Relaxed crystal structures

NaCaCu2As2 (P-3m1), relaxed in r2SCAN:
{"group": "P-3m1", "cell": {"a": 4.055, "c": 8.506}, "sites": [["Na", "1a", 0, 0, 0], ["Ca", "1b", 0, 0, 0.5], ["Cu", "2d", "1/3", "2/3", 0.2505], ["As", "2d", "1/3", "2/3", 0.7419]]}

NaCaCu2Ge2 (P-3m1), relaxed in r2SCAN:
{"group": "P-3m1", "cell": {"a": 4.284, "c": 6.919}, "sites": [["Na", "1a", 0, 0, 0], ["Ca", "1b", 0, 0, 0.5], ["Cu", "2d", "1/3", "2/3", 0.1937], ["Ge", "2d", "1/3", "2/3", 0.7872]]}

NaCaZn2Ge2 (P-3m1), relaxed in r2SCAN:
{"group": "P-3m1", "cell": {"a": 4.324, "c": 7.572}, "sites": [["Na", "1a", 0, 0, 0], ["Ca", "1b", 0, 0, 0.5], ["Zn", "2d", "1/3", "2/3", 0.2365], ["Ge", "2d", "1/3", "2/3", 0.7468]]}

NaSrAg2As2 (P-3m1), relaxed in r2SCAN:
{"group": "P-3m1", "cell": {"a": 4.406, "c": 8.426}, "sites": [["Na", "1a", 0, 0, 0], ["Sr", "1b", 0, 0, 0.5], ["Ag", "2d", "1/3", "2/3", 0.222], ["As", "2d", "1/3", "2/3", 0.7485]]}

NaLi2PdPt2 (P4/mmm), relaxed in r2SCAN:
{"group": "P4/mmm", "cell": {"a": 2.727, "c": 11.889}, "sites": [["Na", "1a", 0, 0, 0], ["Pt", "2h", 0.5, 0.5, 0.1918], ["Li", "2g", 0, 0, 0.3427], ["Pd", "1d", 0.5, 0.5, 0.5]]}

NaMg2Pd2Pt (P4/mmm), relaxed in r2SCAN:
{"group": "P4/mmm", "cell": {"a": 2.998, "c": 11.002}, "sites": [["Na", "1a", 0, 0, 0], ["Pd", "2h", 0.5, 0.5, 0.1942], ["Mg", "2g", 0, 0, 0.3433], ["Pt", "1d", 0.5, 0.5, 0.5]]}

NaMg2PdPt2 (P4/mmm), relaxed in r2SCAN:
{"group": "P4/mmm", "cell": {"a": 2.945, "c": 11.314}, "sites": [["Na", "1a", 0, 0, 0], ["Pt", "2h", 0.5, 0.5, 0.194], ["Mg", "2g", 0, 0, 0.3407], ["Pd", "1d", 0.5, 0.5, 0.5]]}

NaLi2PdAu2 (P4/mmm), relaxed in r2SCAN:
{"group": "P4/mmm", "cell": {"a": 2.955, "c": 10.773}, "sites": [["Na", "1a", 0, 0, 0], ["Au", "2h", 0.5, 0.5, 0.2072], ["Li", "2g", 0, 0, 0.3575], ["Pd", "1d", 0.5, 0.5, 0.5]]}

NaMg2RhPd2 (P4/mmm), relaxed in PBEsol:
{"group": "P4/mmm", "cell": {"a": 3.093, "c": 10.059}, "sites": [["Na", "1a", 0, 0, 0], ["Pd", "2h", 0.5, 0.5, 0.1963], ["Mg", "2g", 0, 0, 0.3477], ["Rh", "1d", 0.5, 0.5, 0.5]]}

NaLi2PdAg2 (P4/mmm), relaxed in PBEsol:
{"group": "P4/mmm", "cell": {"a": 2.989, "c": 10.708}, "sites": [["Na", "1a", 0, 0, 0], ["Ag", "2h", 0.5, 0.5, 0.2154], ["Li", "2g", 0, 0, 0.3663], ["Pd", "1d", 0.5, 0.5, 0.5]]}

NaMg2Pd2Pt (P4/mmm), relaxed in r2SCAN:
{"group": "P4/mmm", "cell": {"a": 3.003, "c": 21.915}, "sites": [["Mg", "1a", 0, 0, 0], ["Pd", "2h", 0.5, 0.5, 0.0745], ["Na", "2g", 0, 0, 0.1714], ["Pd", "2h", 0.5, 0.5, 0.2683], ["Mg", "2g", 0, 0, 0.3431], ["Pt", "2h", 0.5, 0.5, 0.4215], ["Mg", "1b", 0, 0, 0.5]]}

NaPd2PtCd2 (P4/mmm), relaxed in r2SCAN:
{"group": "P4/mmm", "cell": {"a": 3.026, "c": 11.453}, "sites": [["Na", "1a", 0, 0, 0], ["Pd", "2h", 0.5, 0.5, 0.1825], ["Cd", "2g", 0, 0, 0.3365], ["Pt", "1d", 0.5, 0.5, 0.5]]}

NaMg2Pd2Pt (P-3m1), relaxed in r2SCAN:
{"group": "P-3m1", "cell": {"a": 4.466, "c": 5.56}, "sites": [["Na", "1a", 0, 0, 0], ["Pt", "1b", 0, 0, 0.5], ["Pd", "2d", "1/3", "2/3", 0.1806], ["Mg", "2d", "1/3", "2/3", 0.6684]]}

NaMg2Pd2Pt (Cmmm), relaxed in r2SCAN:
{"group": "Cmmm", "cell": {"a": 5.611, "b": 9.717, "c": 4.154}, "sites": [["Na", "2a", 0, 0, 0], ["Mg", "4i", 0, 0.3353, 0], ["Pt", "2c", 0.5, 0, 0.5], ["Pd", "4f", 0.25, 0.25, 0.5]]}
